Relaxed structures: PoBiBr

A uniaxial stress strained PoBiBr along [11-20]. Positive strain is tensile. The atoms and the rest of the lattice relaxed, so that the only stress is the imposed one.

PoBiBr (P3m1), relaxed in rev-vdW-DF2 (VASP):
{"group": "P3m1", "cell": {"a": 4.367, "c": 6.498}, "sites": [["Bi", "1b", "1/3", "2/3", 0.001], ["Br", "1a", 0, 0, 0.706], ["Po", "1c", "2/3", "1/3", 0.2802]]}

PoBiBr (P3m1), relaxed in r2SCAN+rVV10 (VASP):
{"group": "P3m1", "cell": {"a": 4.343, "c": 6.569}, "sites": [["Bi", "1b", "1/3", "2/3", 0.9997], ["Br", "1a", 0, 0, 0.7114], ["Po", "1c", "2/3", "1/3", 0.2761]]}

PoBiBr (P3m1), relaxed in optB88-vdW (SIESTA):
{"group": "P3m1", "cell": {"a": 4.426, "c": 6.489}, "sites": [["Bi", "1b", "1/3", "2/3", 0.0006], ["Br", "1a", 0, 0, 0.7036], ["Po", "1c", "2/3", "1/3", 0.283]]}

PoBiBr (P3m1), +1% uniaxial strain along [11-20], relaxed in HSE06+D3 (VASP):
{"group": "Cm", "cell": {"a": 7.51, "b": 4.389, "c": 6.568, "beta": 90.39}, "sites": [["Bi", "2a", 0.0002, 0, 0.0002], ["Br", "2a", 0.1666, 0.5, 0.2837], ["Po", "2a", 0.3332, 0, 0.7289]]}

PoBiBr (P3m1), +1% uniaxial strain along [11-20], relaxed in rev-vdW-DF2 (VASP):
{"group": "Cm", "cell": {"a": 7.545, "b": 4.409, "c": 6.482, "beta": 90.4}, "sites": [["Bi", "2a", 0.0002, 0, 0.9991], ["Br", "2a", 0.1666, 0.5, 0.2935], ["Po", "2a", 0.3332, 0, 0.7202]]}

PoBiBr (P3m1), +1% uniaxial strain along [11-20], relaxed in r2SCAN+D3(BJ) (VASP):
{"group": "Cm", "cell": {"a": 7.507, "b": 4.39, "c": 6.546, "beta": 90.4}, "sites": [["Bi", "2a", 0.0002, 0, 0.9996], ["Br", "2a", 0.1666, 0.5, 0.2883], ["Po", "2a", 0.3332, 0, 0.725]]}

PoBiBr (P3m1), +1% uniaxial strain along [11-20], relaxed in r2SCAN+rVV10 (VASP):
{"group": "Cm", "cell": {"a": 7.501, "b": 4.387, "c": 6.544, "beta": 90.41}, "sites": [["Bi", "2a", 0.0002, 0, 0.0003], ["Br", "2a", 0.1666, 0.5, 0.2885], ["Po", "2a", 0.3332, 0, 0.724]]}

PoBiBr (P3m1), +1% uniaxial strain along [11-20], relaxed in optB88-vdW (SIESTA):
{"group": "Cm", "cell": {"a": 7.644, "b": 4.47, "c": 6.462, "beta": 90.45}, "sites": [["Bi", "2a", 0.0002, 0, 0.9994], ["Br", "2a", 0.1668, 0.5, 0.2964], ["Po", "2a", 0.333, 0, 0.7171]]}

PoBiBr (P3m1), +2% uniaxial strain along [11-20], relaxed in HSE06+D3 (VASP):
{"group": "Cm", "cell": {"a": 7.491, "b": 4.432, "c": 6.54, "beta": 90.77}, "sites": [["Bi", "2a", 0.0004, 0, 0.0002], ["Br", "2a", 0.1665, 0.5, 0.2837], ["Po", "2a", 0.3331, 0, 0.7289]]}

PoBiBr (P3m1), +2% uniaxial strain along [11-20], relaxed in rev-vdW-DF2 (VASP):
{"group": "Cm", "cell": {"a": 7.518, "b": 4.453, "c": 6.455, "beta": 90.81}, "sites": [["Bi", "2a", 0.0003, 0, 0.9993], ["Br", "2a", 0.1666, 0.5, 0.2935], ["Po", "2a", 0.3331, 0, 0.72]]}

PoBiBr (P3m1), +2% uniaxial strain along [11-20], relaxed in r2SCAN+D3(BJ) (VASP):
{"group": "Cm", "cell": {"a": 7.485, "b": 4.433, "c": 6.522, "beta": 90.81}, "sites": [["Bi", "2a", 0.0004, 0, 0.9996], ["Br", "2a", 0.1665, 0.5, 0.2881], ["Po", "2a", 0.3331, 0, 0.7251]]}

PoBiBr (P3m1), +2% uniaxial strain along [11-20], relaxed in r2SCAN+rVV10 (VASP):
{"group": "Cm", "cell": {"a": 7.479, "b": 4.43, "c": 6.52, "beta": 90.84}, "sites": [["Bi", "2a", 0.0004, 0, 0.0003], ["Br", "2a", 0.1666, 0.5, 0.2883], ["Po", "2a", 0.333, 0, 0.7241]]}

PoBiBr (P3m1), +2% uniaxial strain along [11-20], relaxed in optB88-vdW (SIESTA):
{"group": "Cm", "cell": {"a": 7.621, "b": 4.514, "c": 6.437, "beta": 90.88}, "sites": [["Bi", "2a", 0.0003, 0, 0.9994], ["Br", "2a", 0.1669, 0.5, 0.2964], ["Po", "2a", 0.3328, 0, 0.7171]]}

PoBiBr (P3m1), +3% uniaxial strain along [11-20], relaxed in HSE06+D3 (VASP):
{"group": "Cm", "cell": {"a": 7.47, "b": 4.476, "c": 6.518, "beta": 91.18}, "sites": [["Bi", "2a", 0.0006, 0, 0.0002], ["Br", "2a", 0.1665, 0.5, 0.2834], ["Po", "2a", 0.3329, 0, 0.7291]]}

PoBiBr (P3m1), +3% uniaxial strain along [11-20], relaxed in rev-vdW-DF2 (VASP):
{"group": "Cm", "cell": {"a": 7.496, "b": 4.496, "c": 6.43, "beta": 91.22}, "sites": [["Bi", "2a", 0.0004, 0, 0.9993], ["Br", "2a", 0.1666, 0.5, 0.2935], ["Po", "2a", 0.333, 0, 0.72]]}

PoBiBr (P3m1), +3% uniaxial strain along [11-20], relaxed in r2SCAN+D3(BJ) (VASP):
{"group": "Cm", "cell": {"a": 7.462, "b": 4.477, "c": 6.497, "beta": 91.25}, "sites": [["Bi", "2a", 0.0006, 0, 0.9996], ["Br", "2a", 0.1665, 0.5, 0.2881], ["Po", "2a", 0.3329, 0, 0.7251]]}

PoBiBr (P3m1), +3% uniaxial strain along [11-20], relaxed in r2SCAN+rVV10 (VASP):
{"group": "Cm", "cell": {"a": 7.456, "b": 4.474, "c": 6.495, "beta": 91.25}, "sites": [["Bi", "2a", 0.0006, 0, 0.0003], ["Br", "2a", 0.1666, 0.5, 0.2883], ["Po", "2a", 0.3329, 0, 0.7242]]}

PoBiBr (P3m1), +3% uniaxial strain along [11-20], relaxed in optB88-vdW (SIESTA):
{"group": "Cm", "cell": {"a": 7.599, "b": 4.559, "c": 6.409, "beta": 91.29}, "sites": [["Bi", "2a", 0.0004, 0, 0.9993], ["Br", "2a", 0.1669, 0.5, 0.2964], ["Po", "2a", 0.3327, 0, 0.717]]}

PoBiBr (P3m1), +3% uniaxial strain along [11-20], other dimensions held, relaxed in HSE06+D3 (VASP):
{"group": "Cm", "cell": {"a": 7.526, "b": 4.476, "c": 6.581, "beta": 90.0}, "sites": [["Bi", "2a", 0.0004, 0, 0.9994], ["Br", "2a", 0.163, 0.5, 0.7204], ["Po", "2a", 0.3366, 0, 0.2674]]}

PoBiBr (P3m1), +3% uniaxial strain along [11-20], other dimensions held, relaxed in rev-vdW-DF2 (VASP):
{"group": "Cm", "cell": {"a": 7.561, "b": 4.496, "c": 6.506, "beta": 90.0}, "sites": [["Bi", "2a", 0.0001, 0, 0.0003], ["Br", "2a", 0.1634, 0.5, 0.7107], ["Po", "2a", 0.3364, 0, 0.2762]]}

PoBiBr (P3m1), +3% uniaxial strain along [11-20], other dimensions held, relaxed in r2SCAN+D3(BJ) (VASP):
{"group": "Cm", "cell": {"a": 7.528, "b": 4.477, "c": 6.569, "beta": 90.0}, "sites": [["Bi", "2a", 0.0002, 0, 0], ["Br", "2a", 0.1633, 0.5, 0.7159], ["Po", "2a", 0.3364, 0, 0.2712]]}

PoBiBr (P3m1), +3% uniaxial strain along [11-20], other dimensions held, relaxed in r2SCAN+rVV10 (VASP):
{"group": "Cm", "cell": {"a": 7.523, "b": 4.474, "c": 6.568, "beta": 90.0}, "sites": [["Bi", "2a", 0.0002, 0, 0.9992], ["Br", "2a", 0.1633, 0.5, 0.7161], ["Po", "2a", 0.3365, 0, 0.2719]]}

PoBiBr (P3m1), +3% uniaxial strain along [11-20], other dimensions held, relaxed in optB88-vdW (SIESTA):
{"group": "Cm", "cell": {"a": 7.666, "b": 4.559, "c": 6.488, "beta": 90.0}, "sites": [["Bi", "2a", 0, 0, 0.0003], ["Br", "2a", 0.1637, 0.5, 0.7078], ["Po", "2a", 0.3362, 0, 0.2791]]}
